Relaxed crystal structures

NbCo2Zn (I4/mmm), relaxed in r2SCAN:
{"group": "I4/mmm", "cell": {"a": 4.241, "c": 5.773}, "sites": [["Nb", "2a", 0, 0, 0], ["Co", "4d", 0, 0.5, 0.25], ["Zn", "2b", 0, 0, 0.5]]}

Mn3In (I4/mmm), relaxed in r2SCAN:
{"group": "I4/mmm", "cell": {"a": 4.189, "c": 7.597}, "sites": [["Mn", "2a", 0, 0, 0], ["Mn", "4d", 0, 0.5, 0.25], ["In", "2b", 0, 0, 0.5]]}
